Relaxed structures from a DFT study of these cases:
- solid Zn(C14H24N)(Et) (C14H24N has SMILES Cc1c(C)c(C)[c-](CCCN(C)C)c1C); molecular crystal, 4 formula units per primitive cell
- gaseous Zn(C14H24N)(Et) (C14H24N has SMILES Cc1c(C)c(C)[c-](CCCN(C)C)c1C); 4 formula units per primitive cell

They can include metastable forms, forms that only their symmetry keeps from distorting, and reference structures, such as a clean host or a free molecule. Many lattices were held, and may come from another functional.

The crystal (ZnC16H29N), relaxed in rev-vdW-DF2 with the lattice free:
{"group": "Pna2_1", "cell": {"a": 12.156, "b": 10.475, "c": 12.544}, "sites": [["C", "4a", 0.0104, 0.3484, 0.4994], ["C", "4a", 0.0135, 0.5808, 0.4958], ["C", "4a", 0.0243, 0.9676, 0.6865], ["C", "4a", 0.0928, 0.4675, 0.6438], ["C", "4a", 0.0948, 0.6849, 0.939], ["C", "4a", 0.1165, 0.0609, 0.6718], ["C", "4a", 0.1311, 0.0377, 0.467], ["C", "4a", 0.1467, 0.1223, 0.8701], ["C", "4a", 0.162, 0.3445, 0.2281], ["C", "4a", 0.1634, 0.7894, 0.2615], ["C", "4a", 0.17, 0.0845, 0.5735], ["C", "4a", 0.1721, 0.1292, 0.7533], ["C", "4a", 0.1825, 0.7501, 0.0086], ["C", "4a", 0.2153, 0.2344, 0.1663], ["C", "4a", 0.2377, 0.6953, 0.2069], ["C", "4a", 0.239, 0.67, 0.0927], ["H", "4a", 0.0081, 0.6676, 0.5451], ["H", "4a", 0.0155, 0.022, 0.2648], ["H", "4a", 0.0313, 0.2697, 0.5543], ["H", "4a", 0.0403, 0.0209, 0.1253], ["H", "4a", 0.0443, 0.0646, 0.4526], ["H", "4a", 0.0528, 0.8673, 0.6807], ["H", "4a", 0.0534, 0.4168, 0.9366], ["H", "4a", 0.0585, 0.1385, 0.8863], ["H", "4a", 0.0719, 0.7508, 0.8738], ["H", "4a", 0.0792, 0.3157, 0.2553], ["H", "4a", 0.0804, 0.3584, 0.4433], ["H", "4a", 0.0821, 0.7961, 0.2229], ["H", "4a", 0.0859, 0.5531, 0.6942], ["H", "4a", 0.0875, 0.381, 0.6937], ["H", "4a", 0.0934, 0.5804, 0.453], ["H", "4a", 0.1294, 0.5994, 0.8997], ["H", "4a", 0.1346, 0.9327, 0.4598], ["H", "4a", 0.1436, 0.8336, 0.0474], ["H", "4a", 0.1488, 0.7629, 0.3453], ["H", "4a", 0.1664, 0.207, 0.0959], ["H", "4a", 0.1673, 0.0282, 0.9052], ["H", "4a", 0.1744, 0.4683, 0.6042], ["H", "4a", 0.1798, 0.078, 0.401], ["H", "4a", 0.1929, 0.1948, 0.9154], ["H", "4a", 0.1983, 0.887, 0.2621], ["H", "4a", 0.2019, 0.7599, 0.6372], ["H", "4a", 0.2103, 0.3643, 0.3009], ["H", "4a", 0.2242, 0.1473, 0.2155], ["H", "4a", 0.246, 0.7898, 0.9549], ["N", "4a", 0.0034, 0.467, 0.5643], ["Zn", "4a", 0.1541, 0.5078, 0.1504]]}

A free molecule (16 C, 29 H, 1 N and 1 Zn atoms), relaxed in rev-vdW-DF2:
47
pbc="F F F"
H -3.533 1.363 1.11
H -3.35 2.418 -0.31
H -3.143 3.077 1.325
H -1.551 2.51 3.503
H -0.424 1.193 3.881
H -2.056 0.829 3.278
H -0.469 1.527 -2.681
H -1.023 3.126 -2.152
H -2.144 1.753 -2.15
H -3.251 -0.629 -0.718
H -3.747 -2.309 -0.417
H -2.471 -1.952 -1.597
H 2.312 1.972 2.43
H 2.596 0.381 1.705
H 1.578 0.526 3.147
H 1.391 0.034 -2.602
H 3.082 0.526 -2.539
H 2.743 1.616 -0.34
H 1.774 2.323 -1.627
H 2.301 -2.222 1.214
H 2.664 -3.482 -0.014
H 1.024 -3.364 0.706
H 1.567 -3.298 -2.245
H -0.024 -3.143 -1.419
H 0.501 -1.892 -2.572
H 3.209 -0.765 -0.272
H 3.26 -1.683 -1.792
H -1.478 -2.803 0.607
H -2.263 -1.48 1.466
C -1.48 1.877 0.632
C -0.687 1.556 1.763
C -0.693 1.721 -0.534
C -2.942 2.198 0.688
C -1.198 1.518 3.171
C -1.102 2.043 -1.942
C -2.874 -1.659 -0.613
C 1.829 1.006 2.189
C 2.224 0.237 -1.907
C 1.871 1.424 -0.991
C 1.889 -2.781 0.361
C 0.846 -2.585 -1.793
C 2.612 -1.039 -1.158
C -1.815 -1.756 0.495
C 0.617 1.195 1.322
C 0.632 1.309 -0.132
N 1.462 -1.842 -0.685
Zn -0.269 -0.574 0.211

A free molecule (16 C, 29 H, 1 N and 1 Zn atoms), relaxed in rev-vdW-DF2:
47
pbc="F F F"
H -3.487 1.809 -0.187
H -2.97 3.433 0.29
H -3.322 2.221 1.534
H -0.791 2.431 3.578
H -0.59 0.671 3.61
H -2.156 1.376 3.167
H -0.442 1.753 -2.827
H -1.164 3.239 -2.178
H -2.131 1.76 -2.278
H -3.679 -2.156 1.408
H -3.305 -0.446 1.103
H -2.388 -1.343 2.319
H 2.325 1.814 2.291
H 2.614 0.271 1.469
H 1.593 0.326 2.918
H 1.321 -0.01 -2.794
H 3.022 0.451 -2.766
H 2.748 1.534 -0.552
H 1.775 2.267 -1.82
H 2.589 -3.544 -0.226
H 0.958 -3.408 0.51
H 2.251 -2.278 1.003
H -0.106 -3.185 -1.605
H 0.412 -1.936 -2.763
H 1.473 -3.348 -2.451
H 3.171 -0.849 -0.505
H 3.178 -1.763 -2.028
H -2.334 -1.929 -0.726
H -1.427 -2.831 0.485
C -1.438 1.915 0.512
C -0.649 1.513 1.617
C -0.672 1.764 -0.672
C -2.868 2.362 0.541
C -1.067 1.496 3.057
C -1.121 2.141 -2.052
C -2.854 -1.425 1.324
C 1.845 0.863 1.99
C 2.173 0.175 -2.117
C 1.862 1.364 -1.19
C 1.825 -2.834 0.155
C 0.762 -2.632 -1.988
C 2.553 -1.11 -1.38
C -1.833 -1.829 0.254
C 0.633 1.105 1.136
C 0.635 1.282 -0.312
N 1.397 -1.893 -0.888
Zn -0.323 -0.588 0.035
